Relaxed crystal structures

Hg2Cd2ZnTe5 (Cm), relaxed in r2SCAN+rVV10:
{"group": "Cm", "cell": {"a": 15.08, "b": 4.537, "c": 11.14, "beta": 119.32}, "sites": [["Zn", "2a", 0, 0, 0], ["Cd", "2a", 0.2039, 0, 0.8032], ["Hg", "2a", 0.4014, 0, 0.6103], ["Hg", "2a", 0.595, 0, 0.3871], ["Cd", "2a", 0.7961, 0, 0.1976], ["Te", "2a", 0.0049, 0, 0.7666], ["Te", "2a", 0.1964, 0, 0.546], ["Te", "2a", 0.3967, 0, 0.3534], ["Te", "2a", 0.5895, 0, 0.1309], ["Te", "2a", 0.8112, 0, 0.9543]]}
